Relaxed surfaces of NiIn (Pm-3m)

Miller indices refer to the conventional cell with roughly a = 3.1 Å. A slab's termination, or an adsorbate's site, needn't be the most stable one. Unless it was free, the lattice is the bulk crystal's, which may come from another functional.

A (110) slab (4 In and 4 Ni atoms), relaxed in RPBE:
8
Lattice="3.1872 0 0 0 4.5074 0 0 0 21.101" pbc="T T F"
In 1.594 2.254 6.972
Ni 0 0 7.314
In 1.594 0 9.42
Ni 0 2.254 9.45
Ni 0 0 11.651
In 1.594 2.254 11.681
Ni 0 2.254 13.787
In 1.594 0 14.129

A (110) slab with H added as an adsorbate (1 H, 8 In and 8 Ni atoms), relaxed in RPBE with the first 8 atoms held:
17
Lattice="3.1872 4.5074 0 -3.1872 4.5074 0 0 0 21.101" pbc="T T F"
In -1.594 2.254 5.722
In 1.594 2.254 5.722
Ni 0 0 6.064
Ni 0 4.507 6.064
Ni 0 2.254 8.2
In -1.594 4.507 8.17
In 1.594 4.507 8.17
Ni 0 6.761 8.2
In 1.594 2.253 10.384
In -1.594 2.257 10.481
Ni 0.004 4.51 10.46
Ni 3.183 4.51 10.46
Ni 0.245 2.251 12.637
Ni -0.245 6.758 12.637
In -1.594 4.319 12.876
In 1.594 4.693 12.875
H 1.594 2.26 13.608

A (110) slab with H added as an adsorbate (1 H, 8 In and 8 Ni atoms), relaxed in RPBE with the first 8 atoms held:
17
Lattice="3.1872 4.5074 0 -3.1872 4.5074 0 0 0 21.101" pbc="T T F"
In -1.594 2.254 5.722
In 1.594 2.254 5.722
Ni 0 0 6.064
Ni 0 4.507 6.064
Ni 0 2.254 8.2
In -1.594 4.507 8.17
In 1.594 4.507 8.17
Ni 0 6.761 8.2
Ni -0.002 0.016 10.434
In -1.565 6.743 10.431
In 1.564 6.744 10.432
Ni 0.002 4.474 10.469
Ni 0 2.093 12.481
Ni -0.007 6.624 12.682
In -1.591 4.379 12.879
In 1.59 4.385 12.881
H -0.037 7.187 14.081

A (110) slab with OH added as an adsorbate (1 H, 8 In, 8 Ni and 1 O atoms), relaxed in RPBE with the first 8 atoms held:
18
Lattice="3.1872 4.5074 0 -3.1872 4.5074 0 0 0 21.101" pbc="T T F"
In -1.594 2.254 5.722
In 1.594 2.254 5.722
Ni 0 0 6.064
Ni 0 4.507 6.064
Ni 0 2.254 8.2
In -1.594 4.507 8.17
In 1.594 4.507 8.17
Ni 0 6.761 8.2
In 1.553 2.231 10.376
In -1.549 2.338 10.443
Ni 3.103 4.506 10.488
Ni 0.138 4.578 10.523
Ni -0.084 6.974 12.417
Ni 0.077 2.473 12.641
In -1.556 4.652 12.782
In 1.594 4.619 12.942
O -0.589 1.54 14.336
H -1.243 2.121 14.765

A (110) slab with OH added as an adsorbate (1 H, 8 In, 8 Ni and 1 O atoms), relaxed in RPBE with the first 8 atoms held:
18
Lattice="3.1872 4.5074 0 -3.1872 4.5074 0 0 0 21.101" pbc="T T F"
In -1.594 2.254 5.722
In 1.594 2.254 5.722
Ni 0 0 6.064
Ni 0 4.507 6.064
Ni 0 2.254 8.2
In -1.594 4.507 8.17
In 1.594 4.507 8.17
Ni 0 6.761 8.2
In -1.574 2.294 10.406
In 1.574 2.294 10.406
Ni 0 4.543 10.415
Ni 0 0.037 10.591
Ni 0 7.047 12.448
Ni 0 2.549 12.57
In -1.544 4.718 12.88
In 1.544 4.718 12.88
O 0 1.335 14.236
H 0 1.837 15.071

A (110) slab with OH added as an adsorbate (1 H, 8 In, 8 Ni and 1 O atoms), relaxed in RPBE with the first 8 atoms held:
18
Lattice="3.1872 4.5074 0 -3.1872 4.5074 0 0 0 21.101" pbc="T T F"
In -1.594 2.254 5.722
In 1.594 2.254 5.722
Ni 0 0 6.064
Ni 0 4.507 6.064
Ni 0 2.254 8.2
In -1.594 4.507 8.17
In 1.594 4.507 8.17
Ni 0 6.761 8.2
In 1.594 2.383 10.437
In 1.594 6.723 10.354
Ni -3.012 4.549 10.609
Ni -0.175 4.549 10.609
Ni -0.187 2.336 12.55
Ni 0.187 6.843 12.55
In 1.594 4.438 12.775
In -1.594 5.023 12.996
O -1.594 2.997 13.977
H -1.594 2.698 14.901

A (110) slab with OH added as an adsorbate (1 H, 8 In, 8 Ni and 1 O atoms), relaxed in RPBE with the first 8 atoms held:
18
Lattice="3.1872 4.5074 0 -3.1872 4.5074 0 0 0 21.101" pbc="T T F"
In -1.594 2.254 5.722
In 1.594 2.254 5.722
Ni 0 0 6.064
Ni 0 4.507 6.064
Ni 0 2.254 8.2
In -1.594 4.507 8.17
In 1.594 4.507 8.17
Ni 0 6.761 8.2
In 1.594 2.326 10.397
In 1.594 6.664 10.378
Ni -3.035 4.496 10.544
Ni -0.152 4.496 10.544
Ni -0.024 2.226 12.433
Ni 0.024 6.734 12.433
In 1.594 4.471 12.897
In -1.594 4.481 13.038
O -1.594 4.406 15.107
H -1.594 5.3 15.493
